Relaxed structures from a DFT study of interstitial Al in Al2Sc (Fd-3m)

They can include metastable forms and reference structures, such as a clean host or a free molecule. Learned potentials proposed many of the starting structures, and made any amorphous part.

A periodic cell (64 Al and 32 Sc atoms), relaxed in r2SCAN:
96
Lattice="7.557 7.557 7.557 -7.557 7.557 7.557 -7.557 -7.557 7.557" pbc="T T T"
Sc 0 0 0
Sc -1.889 -1.889 1.889
Sc 1.889 1.889 1.889
Al -0.945 0.945 2.834
Al -2.834 2.834 2.834
Sc -3.779 0 3.779
Sc 0 3.779 3.779
Al -4.723 -4.723 4.723
Al -2.834 -2.834 4.723
Al -0.945 -0.945 4.723
Al 0.945 0.945 4.723
Al -4.723 2.834 4.723
Al 2.834 2.834 4.723
Al -2.834 4.723 4.723
Al 4.723 4.723 4.723
Sc -5.668 -1.889 5.668
Sc -1.889 1.889 5.668
Sc -5.668 5.668 5.668
Sc 1.889 5.668 5.668
Al -6.612 -4.723 6.612
Al -2.834 -0.945 6.612
Al -4.723 0.945 6.612
Al -6.612 2.834 6.612
Al 0.945 2.834 6.612
Al -0.945 4.723 6.612
Al -2.834 6.612 6.612
Al 4.723 6.612 6.612
Sc -3.779 -3.779 7.557
Sc -7.557 0 7.557
Sc 0 0 7.557
Sc -3.779 3.779 7.557
Sc 3.779 3.779 7.557
Sc 0 7.557 7.557
Al -8.502 -4.723 8.502
Al -6.612 -2.834 8.502
Al -4.723 -0.945 8.502
Al -2.834 0.945 8.502
Al -8.502 2.834 8.502
Al -0.945 2.834 8.502
Al -6.612 4.723 8.502
Al 0.945 4.723 8.502
Al -4.723 6.612 8.502
Al 2.834 6.612 8.502
Al -2.834 8.502 8.502
Al 4.723 8.502 8.502
Sc -9.446 -1.889 9.446
Sc -1.889 -1.889 9.446
Sc -5.668 1.889 9.446
Sc 1.889 1.889 9.446
Sc -1.889 5.668 9.446
Sc 1.889 9.446 9.446
Al -4.723 -2.834 10.391
Al -6.612 -0.945 10.391
Al -8.502 0.945 10.391
Al -0.945 0.945 10.391
Al -10.391 2.834 10.391
Al -2.834 2.834 10.391
Al -4.723 4.723 10.391
Al 2.834 4.723 10.391
Al -6.612 6.612 10.391
Al 0.945 6.612 10.391
Al -0.945 8.502 10.391
Al -2.834 10.391 10.391
Sc -11.335 0 11.335
Sc -3.779 0 11.335
Sc -7.557 3.779 11.335
Sc 0 3.779 11.335
Sc -3.779 7.557 11.335
Sc 0 11.335 11.335
Al -8.502 -0.945 12.28
Al -0.945 -0.945 12.28
Al -6.612 0.945 12.28
Al 0.945 0.945 12.28
Al -4.723 2.834 12.28
Al -2.834 4.723 12.28
Al -0.945 6.612 12.28
Al 0.945 8.502 12.28
Sc -9.446 1.889 13.225
Sc -1.889 1.889 13.225
Sc -5.668 5.668 13.225
Sc -1.889 9.446 13.225
Al -12.28 0.945 14.169
Al -4.723 0.945 14.169
Al -6.612 2.834 14.169
Al -8.502 4.723 14.169
Al -0.945 4.723 14.169
Al -2.834 6.612 14.169
Al -4.723 8.502 14.169
Al -0.945 12.28 14.169
Sc -3.779 3.779 15.114
Al -8.502 2.834 16.059
Al -6.612 4.723 16.059
Al -4.723 6.612 16.059
Al -2.834 8.502 16.059
Al -4.723 4.723 17.948
Al -6.612 6.612 17.948

A periodic cell (65 Al and 32 Sc atoms), relaxed in r2SCAN:
97
Lattice="7.557 7.557 7.557 -7.557 7.557 7.557 -7.557 -7.557 7.557" pbc="T T T"
Al -0.941 0.948 2.84
Al -4.725 -4.716 4.733
Al 0.938 0.947 4.733
Al 2.813 2.828 4.705
Al -2.819 4.72 4.721
Sc -1.877 1.893 5.657
Sc -5.589 5.633 5.699
Al -2.83 -0.949 6.594
Al -4.716 0.938 6.562
Al -6.587 2.808 6.603
Al 0.96 2.839 6.61
Al -0.918 4.725 6.607
Al -2.819 6.611 6.613
Al 4.892 6.444 6.955
Sc -3.755 3.783 7.549
Sc -3.771 -3.771 7.576
Sc -0.007 -0.007 7.576
Sc -7.515 7.55 7.596
Al -4.763 -0.978 8.392
Al -2.8 0.984 8.391
Al -6.609 -2.87 8.502
Al -8.508 2.808 8.524
Al -0.908 2.83 8.502
Al -6.587 4.73 8.524
Al 0.96 4.723 8.493
Al -4.709 6.629 8.506
Al 2.813 6.627 8.505
Sc -5.827 2.048 9.284
Sc -5.67 -5.665 9.441
Sc 1.887 1.892 9.441
Sc -1.877 5.675 9.439
Sc -1.938 -1.841 9.511
Sc -9.411 5.633 9.521
Al -6.719 -0.978 10.348
Al -2.8 2.941 10.348
Al -10.378 -4.716 10.385
Al -4.67 -2.724 10.44
Al -8.548 0.938 10.395
Al -1.054 0.892 10.44
Al 2.831 4.72 10.397
Al -4.716 4.77 10.395
Al -6.605 6.629 10.402
Al 0.938 6.599 10.385
Al -0.941 8.492 10.384
Sc -4.365 0.587 10.745
Sc -7.534 -3.771 11.34
Sc -0.007 3.756 11.34
Sc -3.777 7.569 11.334
Sc 3.78 7.555 11.32
Sc 0.042 11.294 11.339
Sc -7.561 3.783 11.356
Al -2.994 -0.785 12.117
Al -8.517 -0.949 12.281
Al -6.719 0.984 12.311
Al 0.951 0.965 12.262
Al -4.763 2.941 12.311
Al -10.39 4.72 12.291
Al -2.83 4.738 12.281
Al -8.498 6.611 12.291
Al -0.941 6.598 12.278
Al 0.952 8.487 12.26
Al 2.848 10.383 12.26
Al -2.665 11.934 12.445
Sc -5.599 -1.841 13.173
Sc -1.938 1.821 13.173
Sc -9.453 1.893 13.234
Sc -5.671 5.675 13.234
Sc 1.886 5.656 13.214
Sc -1.854 9.368 13.256
Al -4.67 0.892 14.056
Al -12.27 0.948 14.17
Al -6.609 2.83 14.203
Al 0.94 2.819 14.167
Al -8.504 4.725 14.193
Al -0.947 4.697 14.164
Al -2.833 6.598 14.17
Al -4.726 8.492 14.17
Al -0.854 12.19 14.257
Sc -7.534 -0.007 15.103
Sc -3.771 3.756 15.104
Sc -0.004 7.533 15.106
Sc -3.771 11.294 15.153
Al -10.378 0.947 16.048
Al -4.725 6.599 16.048
Al -2.848 0.965 16.061
Al -8.501 2.839 16.071
Al -0.944 2.819 16.05
Al -6.617 4.723 16.071
Al -2.851 8.487 16.063
Sc -5.67 1.892 16.997
Sc -1.896 5.656 16.996
Al -10.405 2.828 17.924
Al -4.713 4.72 17.942
Al -6.606 6.627 17.924
Al -2.851 10.383 17.959
Sc -3.791 7.555 18.891
Al -8.156 6.444 20.002

A periodic cell (65 Al and 32 Sc atoms), relaxed in r2SCAN:
97
Lattice="7.557 7.557 7.557 -7.557 7.557 7.557 -7.557 -7.557 7.557" pbc="T T T"
Sc -1.844 -1.788 1.932
Al -0.133 0.94 2.016
Al -1.756 0.946 3.648
Sc -0.045 3.673 3.732
Al 0.871 0.947 4.647
Al -2.848 -2.843 4.734
Al 2.819 2.83 4.706
Al -2.847 4.729 4.736
Al 4.708 4.721 4.737
Sc 1.888 5.655 5.664
Sc -1.989 2.007 5.959
Al -2.845 -0.943 6.628
Al -4.762 0.943 6.649
Al 0.929 2.83 6.596
Al -0.933 4.741 6.62
Al 4.738 6.613 6.625
Sc -0.009 -0.005 7.556
Sc -3.794 3.798 7.587
Sc 3.78 3.787 7.557
Sc 0.011 7.553 7.553
Al -6.598 -2.828 8.487
Al -4.727 -0.947 8.515
Al -2.852 0.936 8.547
Al -0.935 2.853 8.546
Al -6.599 4.714 8.486
Al 0.96 4.721 8.485
Al -4.706 6.614 8.489
Al 2.849 6.613 8.515
Al 4.796 8.496 8.574
Sc -1.878 5.67 9.447
Sc -1.887 -1.887 9.456
Sc -5.672 1.884 9.451
Sc 1.888 9.447 9.454
Al -4.714 -2.816 10.4
Al -6.617 -0.958 10.394
Al -8.502 0.943 10.389
Al -0.945 0.943 10.389
Al -2.823 2.82 10.422
Al -4.68 4.685 10.365
Al 2.825 4.702 10.378
Al 0.899 6.59 10.38
Al -0.945 8.5 10.389
Al -6.541 6.453 10.485
Sc -3.781 -0.003 11.345
Sc -7.555 3.745 11.335
Sc -0.003 3.773 11.322
Sc -3.777 7.553 11.325
Sc -0.012 11.33 11.331
Sc 3.488 7.437 11.433
Al -8.496 -0.958 12.274
Al -6.603 0.929 12.288
Al -4.718 2.823 12.287
Al -2.837 4.721 12.281
Al -8.406 6.453 12.349
Al -0.977 6.623 12.267
Al 0.898 8.507 12.296
Al 2.817 10.386 12.289
Sc -9.44 1.884 13.219
Sc -1.88 1.891 13.222
Sc 1.858 5.645 13.238
Sc -5.653 5.653 13.238
Sc -1.901 9.446 13.225
Al -12.242 0.943 14.129
Al -0.921 4.757 14.125
Al -4.747 8.496 14.144
Al -10.376 -0.947 14.163
Al -4.699 0.947 14.191
Al -6.604 2.823 14.172
Al 0.955 2.829 14.15
Al -8.526 4.685 14.21
Al -2.843 6.62 14.163
Al 0.929 10.39 14.172
Al -0.956 12.259 14.158
Sc -11.304 3.798 15.097
Sc -3.794 3.79 15.097
Sc -0.007 7.558 15.116
Al -10.344 0.936 16.039
Al -1.041 2.99 15.986
Al -4.728 6.62 16.048
Al -2.843 8.514 16.047
Al -8.469 2.819 16.068
Al -6.61 4.721 16.054
Al -0.95 10.401 16.062
Sc -12.934 2.006 16.902
Sc -1.891 5.698 17
Sc -5.666 9.446 16.99
Al -2.905 2.99 17.85
Al -6.624 6.623 17.913
Al -2.829 10.401 17.941
Al -10.346 2.853 17.955
Al -4.766 4.758 17.97
Sc -3.775 7.559 18.884
Al -8.511 6.589 19.789
Al -6.594 8.507 19.788
Al -4.719 10.39 19.82
Sc -5.652 5.645 20.748
Sc -7.457 7.436 22.375

A periodic cell (65 Al and 32 Sc atoms), relaxed in r2SCAN:
97
Lattice="7.557 7.557 7.557 -7.557 7.557 7.557 -7.557 -7.557 7.557" pbc="T T T"
Sc -0.12 -0.102 0.294
Sc -1.911 -1.907 1.923
Al -0.967 0.951 2.881
Sc -3.783 0.009 3.783
Al -2.799 -2.794 4.701
Al -4.703 2.786 4.716
Al 2.82 2.82 4.692
Al -2.815 4.711 4.713
Sc -1.887 1.884 5.658
Sc -5.549 5.373 5.769
Al -2.835 -0.95 6.617
Al -4.737 0.909 6.603
Al -6.62 2.784 6.632
Al 0.937 2.849 6.567
Al -0.947 4.725 6.599
Al -2.827 6.596 6.627
Al 4.715 6.596 6.628
Sc -3.766 -3.766 7.574
Sc -7.56 -0.014 7.561
Sc -0.004 0.006 7.558
Sc -3.759 3.744 7.574
Al -6.61 -2.86 8.479
Al -4.734 -0.956 8.499
Al -2.871 0.966 8.461
Al -8.504 2.816 8.507
Al -0.943 2.842 8.486
Al -6.613 4.682 8.542
Al 0.943 4.759 8.465
Al -4.727 6.599 8.521
Al 2.834 6.625 8.499
Al -2.799 8.475 8.546
Al 4.703 8.51 8.513
Sc -1.911 5.697 9.433
Sc -5.666 9.434 9.449
Sc -5.672 1.88 9.452
Al -1.103 0.846 10.322
Al -4.734 -2.841 10.384
Al -6.628 -0.957 10.383
Al -8.515 0.937 10.397
Al -2.842 2.845 10.379
Al -4.723 4.716 10.408
Al 2.829 4.737 10.382
Al -6.607 6.592 10.44
Al 0.95 6.657 10.375
Al -0.933 8.531 10.404
Al -2.835 10.391 10.39
Sc -0.12 4.067 11.238
Sc -7.56 -3.779 11.326
Sc -3.812 -0.004 11.335
Sc -7.554 3.772 11.344
Sc -3.783 7.557 11.349
Sc -0.004 11.332 11.346
Al 0.945 1.756 11.469
Al -1.104 -1.018 12.185
Al -8.514 -0.943 12.277
Al -6.613 0.942 12.282
Al -4.712 2.826 12.287
Al -2.854 4.73 12.293
Al -8.49 6.621 12.315
Al -0.967 6.655 12.291
Al -6.613 8.499 12.282
Al 0.944 8.499 12.282
Al -2.871 12.234 12.306
Al -12.123 2.902 12.378
Sc -5.672 -1.888 13.22
Sc -1.787 1.842 13.182
Sc -9.415 1.888 13.228
Sc -5.667 5.663 13.238
Sc 1.891 5.666 13.217
Sc -1.887 9.432 13.224
Al 0.94 2.757 14.097
Al -4.703 8.49 14.126
Al -4.712 0.947 14.166
Al -12.124 1.037 14.242
Al -6.599 2.84 14.18
Al -8.493 4.725 14.18
Al -0.943 4.705 14.156
Al -2.835 6.594 14.186
Al -0.942 12.261 14.182
Sc -7.555 0.004 15.112
Sc -3.769 3.774 15.114
Sc -3.758 11.348 15.084
Al -0.944 2.816 16.045
Al -8.493 2.84 16.065
Al -6.617 4.744 16.084
Al -4.726 6.625 16.075
Al -2.815 8.488 16.051
Sc -5.55 9.543 16.713
Sc -5.667 1.898 17.003
Sc -9.461 5.65 16.99
Sc -1.901 5.667 17.006
Al -2.835 2.846 17.934
Al -2.828 10.401 17.935
Al -4.726 4.735 17.965
Al -6.61 6.683 18.023
Sc -3.883 7.599 18.939
Al -6.614 7.684 20.653

A periodic cell (65 Al and 32 Sc atoms), relaxed in r2SCAN:
97
Lattice="7.557 7.557 7.557 -7.557 7.557 7.557 -7.557 -7.557 7.557" pbc="T T T"
Al -1.038 0.861 2.999
Al -2.901 2.726 2.998
Sc -3.79 -0.028 3.799
Al -2.843 4.725 4.737
Al 4.711 4.726 4.73
Al -4.762 2.846 4.766
Sc -5.649 -1.886 5.661
Sc -1.887 1.875 5.707
Sc -5.649 5.624 5.653
Sc 1.891 5.654 5.664
Al -2.839 -0.962 6.628
Al -4.724 0.923 6.628
Al -6.62 2.789 6.631
Al 0.943 2.827 6.607
Al -0.936 4.706 6.607
Al -2.815 6.596 6.618
Al 4.742 6.615 6.621
Sc -3.771 3.759 7.567
Sc 0.015 7.543 7.562
Al -7.684 -5.549 8.51
Al -6.683 -2.92 8.512
Al -4.743 -0.981 8.505
Al -2.84 0.923 8.523
Al -8.498 2.822 8.508
Al -0.941 2.822 8.508
Al -6.591 4.664 8.515
Al 0.958 4.72 8.494
Al -4.681 6.562 8.508
Al 2.861 6.624 8.512
Al -2.783 8.471 8.501
Sc -1.879 5.652 9.449
Sc -5.662 1.866 9.455
Sc -9.433 5.654 9.456
Sc 1.892 9.443 9.456
Sc -9.542 -1.61 9.572
Sc -5.371 9.335 9.572
Al -4.734 -2.861 10.395
Al -6.624 -0.972 10.395
Al -0.946 0.937 10.409
Al -8.489 0.978 10.419
Al -2.826 2.816 10.409
Al -10.376 2.854 10.385
Al -4.715 4.696 10.398
Al 2.842 4.72 10.388
Al -6.598 6.583 10.394
Al 0.957 6.605 10.388
Al -0.908 8.501 10.385
Al -2.785 10.388 10.419
Sc -7.598 -3.836 11.239
Sc -7.556 3.755 11.338
Sc 0.005 3.768 11.31
Sc -0.008 11.321 11.338
Sc -11.347 0.02 11.363
Sc -3.773 -0.011 11.353
Sc -3.743 7.529 11.363
Al -8.487 -0.948 12.306
Al -6.594 0.917 12.287
Al -12.234 2.798 12.251
Al -4.729 2.81 12.267
Al -10.39 4.714 12.287
Al -2.845 4.724 12.279
Al -8.474 6.557 12.323
Al -0.965 6.643 12.25
Al -6.595 8.476 12.294
Al 0.951 8.487 12.287
Al -4.71 10.39 12.306
Sc -9.431 1.88 13.235
Sc -5.696 5.671 13.21
Sc -1.883 9.445 13.235
Sc -1.841 1.922 13.335
Al 1.019 2.917 14.019
Al -0.845 4.782 14.018
Al -12.259 0.921 14.179
Al -4.705 0.948 14.178
Al -6.654 2.812 14.155
Al -8.531 4.7 14.188
Al -2.841 6.617 14.179
Al -4.724 8.505 14.175
Al -0.95 12.223 14.155
Sc -4.067 3.866 15.002
Sc 0.103 14.81 15.002
Sc -11.331 3.757 15.118
Sc -7.56 7.549 15.124
Sc -0.006 7.546 15.118
Sc -3.777 11.335 15.119
Al -2.756 1.006 16.061
Al -8.498 2.822 16.065
Al -1.755 3.635 16.064
Al -6.656 4.729 16.072
Al -4.758 6.639 16.065
Al -2.848 8.536 16.058
Sc -9.454 5.658 17.012
Sc -5.668 9.441 17.006
Al -4.737 4.722 17.951
Al -6.624 6.604 17.955
Al -8.509 6.591 19.824
Al -6.596 8.475 19.836

A periodic cell (65 Al and 32 Sc atoms), relaxed in r2SCAN:
97
Lattice="7.557 7.557 7.557 -7.557 7.557 7.557 -7.557 -7.557 7.557" pbc="T T T"
Sc -0.023 -0.009 0.03
Sc 1.861 1.875 1.891
Al -0.975 0.944 2.846
Sc -0.032 3.766 3.778
Al -2.851 -2.829 4.722
Al -0.961 -0.95 4.733
Al 0.918 0.93 4.733
Al 2.797 2.819 4.722
Al 4.685 4.702 4.718
Sc -1.908 1.877 5.676
Sc 1.857 5.66 5.662
Al -6.609 -4.691 6.646
Al -2.864 -0.943 6.591
Al -4.729 0.95 6.61
Al -6.622 2.814 6.63
Al 0.913 2.833 6.591
Al -0.981 4.697 6.611
Al -2.845 6.591 6.63
Al 4.659 6.578 6.647
Sc -3.831 -3.804 7.534
Sc -3.801 3.77 7.545
Sc 3.773 3.8 7.534
Sc -0.018 7.535 7.559
Al -6.666 -2.833 8.512
Al -4.79 -0.946 8.478
Al -2.84 0.919 8.502
Al -0.95 2.809 8.502
Al -6.628 4.718 8.488
Al 0.915 4.758 8.479
Al -4.749 6.597 8.488
Al 2.802 6.635 8.512
Al -2.859 8.476 8.499
Al 4.697 8.5 8.509
Sc -2.203 -1.999 9.325
Sc 1.968 2.17 9.325
Sc -5.677 1.881 9.443
Sc -1.912 5.646 9.443
Sc 5.651 5.664 9.448
Sc 1.859 9.435 9.442
Al -4.791 -2.862 10.396
Al -6.633 -0.955 10.389
Al -0.892 0.86 10.385
Al -8.475 0.953 10.382
Al -2.831 2.8 10.393
Al -10.373 2.862 10.389
Al -4.735 4.704 10.375
Al 2.831 4.76 10.396
Al -6.633 6.602 10.389
Al 0.924 6.602 10.389
Al -0.983 8.445 10.382
Al -2.893 10.342 10.389
Sc -3.801 -0.019 11.337
Sc -7.571 3.772 11.33
Sc -0.012 3.769 11.336
Sc -3.803 7.54 11.33
Sc 3.76 7.558 11.335
Sc -11.063 0.089 11.452
Sc -0.12 11.034 11.453
Al -10.426 -2.829 12.276
Al -8.477 -0.964 12.3
Al -6.6 0.923 12.266
Al -4.735 2.819 12.269
Al 2.824 2.84 12.275
Al -2.85 4.704 12.268
Al -0.954 6.569 12.265
Al 0.933 8.446 12.299
Al 2.798 10.396 12.276
Al -1.037 -0.86 12.435
Al 0.827 1.005 12.437
Sc -9.435 1.894 13.244
Sc -1.925 1.894 13.236
Sc -5.687 5.656 13.191
Sc 1.866 5.669 13.219
Sc -1.926 9.404 13.244
Al -6.657 2.781 14.131
Al -2.812 6.626 14.131
Al -12.287 0.947 14.175
Al -4.741 0.937 14.168
Al -8.537 4.7 14.16
Al -0.968 4.71 14.167
Al -4.731 8.506 14.16
Al -0.979 12.256 14.175
Sc -3.784 3.753 15.099
Sc -0.009 7.544 15.116
Sc -7.533 7.502 15.215
Al -6.536 4.642 15.898
Al -4.673 6.507 15.9
Al -8.533 2.807 16.06
Al -0.975 2.828 16.066
Al -2.837 8.502 16.06
Al -0.95 10.385 16.056
Sc -1.909 5.667 16.998
Al -2.878 2.848 17.942
Al -4.818 4.787 17.95
Al -7.448 5.789 17.943
Al -5.818 7.415 17.948
Sc -5.733 5.702 20.677

A periodic cell (65 Al and 32 Sc atoms), relaxed in r2SCAN:
97
Lattice="7.557 7.557 7.557 -7.557 7.557 7.557 -7.557 -7.557 7.557" pbc="T T T"
Sc 1.88 1.894 1.9
Al -0.963 0.953 2.891
Al -2.838 2.836 2.859
Sc -3.782 0.005 3.796
Sc 0.003 3.776 3.8
Al 0.945 0.946 4.733
Al -4.728 2.847 4.739
Al 2.823 2.823 4.7
Al -2.824 4.705 4.745
Al -4.652 -4.564 4.829
Al -0.933 -0.93 4.766
Al 4.681 4.689 4.757
Sc -5.666 -1.855 5.68
Sc -1.891 1.893 5.689
Sc 1.878 5.673 5.675
Al -2.829 -0.933 6.631
Al -4.714 0.961 6.632
Al -6.607 2.847 6.618
Al 0.935 2.857 6.577
Al -0.96 4.725 6.638
Al 4.706 6.617 6.633
Al -6.516 -4.563 6.694
Sc 3.794 3.801 7.535
Sc -3.763 -3.763 7.582
Sc -7.55 0.005 7.563
Sc -3.78 3.791 7.566
Sc -0.011 7.557 7.569
Sc -7.657 7.439 7.859
Al -8.512 -4.725 8.529
Al -4.714 -0.933 8.517
Al -2.81 0.943 8.536
Al -8.486 2.836 8.508
Al -0.929 2.834 8.527
Al -6.601 4.705 8.521
Al 0.933 4.745 8.502
Al -4.738 6.616 8.497
Al 2.819 6.613 8.516
Al -6.637 -2.796 8.555
Al 4.685 8.503 8.55
Sc 1.989 2.01 9.163
Sc -9.414 -1.909 9.441
Sc -1.904 -1.901 9.441
Sc -5.656 1.893 9.454
Sc -9.461 5.648 9.488
Sc -1.888 5.659 9.458
Sc 1.883 9.445 9.46
Al -4.72 -2.832 10.398
Al -6.579 -0.93 10.412
Al -8.455 0.953 10.383
Al -10.374 2.832 10.39
Al -2.819 2.834 10.416
Al -4.708 4.725 10.386
Al 2.847 4.732 10.387
Al -6.603 6.593 10.446
Al 0.939 6.602 10.406
Al -0.954 8.489 10.392
Al -2.838 10.383 10.392
Al -0.871 0.95 10.475
Sc -11.043 -0.118 11.246
Sc -7.545 3.776 11.348
Sc -3.776 7.557 11.334
Sc -0.002 11.305 11.344
Sc -3.78 -0.001 11.355
Sc 0.045 3.677 11.39
Al -8.456 -0.964 12.299
Al -6.612 0.946 12.29
Al -4.768 2.857 12.281
Al -2.843 4.744 12.279
Al -10.348 4.761 12.266
Al -0.94 6.602 12.285
Al 0.945 8.503 12.29
Al 0.133 0.947 13.104
Sc -9.445 1.894 13.226
Sc -5.67 5.673 13.223
Sc -1.885 9.445 13.228
Sc -2.181 2.009 13.334
Al -12.354 0.943 14.105
Al -4.705 8.496 14.132
Al -10.406 -0.941 14.164
Al -4.77 0.94 14.197
Al -6.645 2.823 14.168
Al -8.504 4.725 14.182
Al -0.959 4.732 14.193
Al -2.83 6.613 14.164
Al -0.958 12.274 14.194
Sc -3.81 3.801 15.139
Sc -7.548 7.556 15.123
Al -10.414 0.95 16.045
Al -6.588 4.689 16.026
Al -2.795 8.503 16.03
Al -8.511 2.826 16.064
Al -4.712 6.618 16.052
Al -4.709 4.717 17.945
Al -6.709 6.456 17.887
Al -5.799 8.504 19.032
Al -8.572 6.457 19.752
Sc -5.712 5.773 20.747

A periodic cell (65 Al and 32 Sc atoms), relaxed in r2SCAN:
97
Lattice="7.557 7.557 7.557 -7.557 7.557 7.557 -7.557 -7.557 7.557" pbc="T T T"
Sc -1.899 -1.891 1.913
Al -0.948 0.94 2.813
Al -2.851 -2.843 4.729
Al -0.953 -0.944 4.714
Al 0.946 0.954 4.7
Al -4.693 2.796 4.714
Al 2.85 2.858 4.718
Al -2.795 4.705 4.707
Sc -1.89 1.886 5.655
Sc -5.384 5.568 5.778
Al -2.837 -0.95 6.615
Al -4.727 0.929 6.604
Al 0.945 2.839 6.594
Al -0.92 4.734 6.591
Al -2.797 6.622 6.625
Al 4.643 6.516 6.762
Sc -0.006 0.002 7.516
Sc -3.785 -3.777 7.559
Sc -3.755 3.763 7.569
Sc 3.755 3.763 7.562
Al -8.498 -4.713 8.512
Al -6.605 -2.849 8.493
Al -4.74 -0.956 8.473
Al -2.856 0.958 8.485
Al -8.486 2.791 8.529
Al -0.977 2.877 8.457
Al -6.606 4.71 8.5
Al 0.939 4.72 8.493
Al -4.722 6.624 8.512
Al 2.783 6.637 8.529
Sc -5.677 -5.669 9.427
Sc -5.708 1.905 9.416
Sc 1.896 1.905 9.424
Sc -1.895 5.679 9.441
Sc 1.896 9.415 9.416
Sc -1.852 -1.844 9.541
Al -0.857 1.015 10.225
Al -4.716 -2.818 10.384
Al -6.666 -0.954 10.361
Al -8.543 0.934 10.395
Al -2.853 2.851 10.385
Al -4.736 4.739 10.381
Al 2.821 4.714 10.392
Al -6.625 6.618 10.37
Al 0.925 6.58 10.395
Al -0.962 8.456 10.361
Sc -4.078 0.1 11.208
Sc 0.091 11.043 11.207
Sc -7.554 -3.78 11.325
Sc -7.572 3.782 11.33
Sc -0.017 3.78 11.324
Sc -3.789 7.568 11.325
Sc 3.774 7.55 11.33
Al -2.768 -2.76 12.268
Al -8.51 -0.944 12.271
Al -1.766 -0.131 12.273
Al 0.863 0.871 12.275
Al -6.668 0.963 12.278
Al 2.802 2.81 12.267
Al -4.77 2.873 12.271
Al -2.86 4.77 12.265
Al -0.953 6.612 12.271
Al 0.955 8.455 12.278
Sc -5.677 -1.88 13.219
Sc -9.466 1.891 13.218
Sc -5.68 5.675 13.212
Sc 1.883 5.657 13.218
Sc -1.888 9.445 13.219
Sc -1.997 2.182 13.335
Al -2.831 6.645 14.148
Al -12.303 0.93 14.158
Al -4.748 0.956 14.157
Al -6.636 2.838 14.161
Al 0.921 2.819 14.158
Al -8.515 4.728 14.172
Al -0.944 4.769 14.182
Al -4.726 8.511 14.151
Al 0.947 10.374 14.157
Al -1.049 12.21 14.318
Sc -0.053 -0.045 15.002
Sc -7.577 -0.003 15.101
Sc -3.802 3.811 15.126
Sc -0.011 7.546 15.101
Al -10.414 0.96 16.05
Al -8.521 2.825 16.03
Al -6.607 4.709 16.042
Al -4.688 6.588 16.013
Al -2.845 8.505 16.05
Al -2.855 0.959 16.057
Sc -1.886 5.671 16.998
Al -6.549 6.709 17.781
Al -10.384 2.849 17.941
Al -2.827 2.83 17.938
Al -4.714 4.712 17.942
Al -2.851 10.386 17.948
Sc -3.785 7.548 18.881
Al -7.696 5.798 19.827

A periodic cell (65 Al and 32 Sc atoms), relaxed in r2SCAN:
97
Lattice="7.557 7.557 7.557 -7.557 7.557 7.557 -7.557 -7.557 7.557" pbc="T T T"
Al -0.912 0.95 2.82
Sc -3.746 0.002 3.779
Al -4.648 2.818 4.721
Al 3.939 4.73 5.526
Sc -5.64 -1.882 5.668
Sc -1.871 1.899 5.654
Al -6.577 -4.708 6.611
Al -2.813 -0.918 6.556
Al -4.708 0.95 6.617
Al 0.957 2.843 6.612
Al -0.962 4.722 6.62
Sc -7.529 0.016 7.545
Sc -3.76 3.782 7.548
Al -8.463 -4.708 8.496
Al -6.559 -2.832 8.515
Al -4.678 -0.941 8.506
Al -2.815 0.97 8.482
Al -0.93 2.839 8.495
Al -6.606 4.733 8.467
Al 0.936 4.729 8.529
Al -4.702 6.609 8.486
Al 2.853 6.614 8.508
Sc -9.405 -1.882 9.433
Sc -5.636 1.884 9.437
Sc -9.425 5.676 9.437
Sc -1.866 5.67 9.439
Al -2.9 10.238 10.309
Al -10.328 -4.705 10.391
Al -6.567 -0.941 10.395
Al -8.456 0.95 10.365
Al -0.902 0.958 10.366
Al -10.352 2.818 10.425
Al -2.809 2.828 10.385
Al -4.703 4.715 10.371
Al 2.846 4.736 10.427
Al -6.587 6.609 10.371
Al 0.971 6.619 10.395
Al -0.9 8.5 10.367
Al -4.619 -2.824 10.454
Sc 0.323 11.222 11.225
Sc -7.528 -3.776 11.334
Sc -11.294 0.002 11.327
Sc -7.525 3.783 11.313
Sc 0.026 3.788 11.331
Sc -3.75 7.531 11.323
Sc -3.704 -0.098 11.37
Al -8.483 6.606 12.236
Al -4.764 10.239 12.174
Al -10.361 -2.828 12.269
Al -8.517 -0.918 12.26
Al -6.592 0.97 12.258
Al -4.688 2.828 12.264
Al -12.239 2.852 12.302
Al -10.361 4.729 12.269
Al -2.804 4.729 12.269
Al -0.919 6.63 12.275
Al -6.625 8.471 12.293
Al 0.984 8.488 12.281
Al -0.844 -0.781 12.365
Sc -13.193 -1.881 13.205
Sc -9.419 1.899 13.202
Sc -1.857 1.927 13.216
Sc -5.634 5.67 13.207
Sc -1.904 9.555 13.169
Sc -5.931 -1.764 13.313
Al -10.394 -0.951 14.147
Al -6.578 2.839 14.143
Al -8.454 4.722 14.111
Al 0.96 10.399 14.143
Al -0.988 12.282 14.085
Al -2.707 -0.781 14.23
Al -12.253 0.95 14.161
Al -4.707 0.958 14.172
Al -0.905 4.743 14.168
Al -2.799 6.63 14.154
Al -4.706 8.5 14.173
Sc -15.069 0.019 15.118
Sc -7.559 0.027 15.118
Sc -11.296 3.781 15.102
Sc -3.742 3.788 15.099
Sc -7.512 7.584 15.071
Sc -3.848 11.222 15.395
Al -10.336 0.914 16.005
Al -8.461 2.843 16.031
Al -6.544 4.729 16.009
Al -4.678 6.619 16.044
Al -0.93 10.399 16.033
Al -2.828 0.987 16.091
Al -2.792 8.488 16.057
Sc -9.317 5.792 16.701
Sc -13.21 1.881 16.977
Sc -5.606 1.874 16.977
Sc -5.653 9.431 17.024
Al -4.646 4.736 17.919
Al -6.565 6.615 17.926
Al -9.547 4.727 19.013
Al -6.54 8.543 19.802
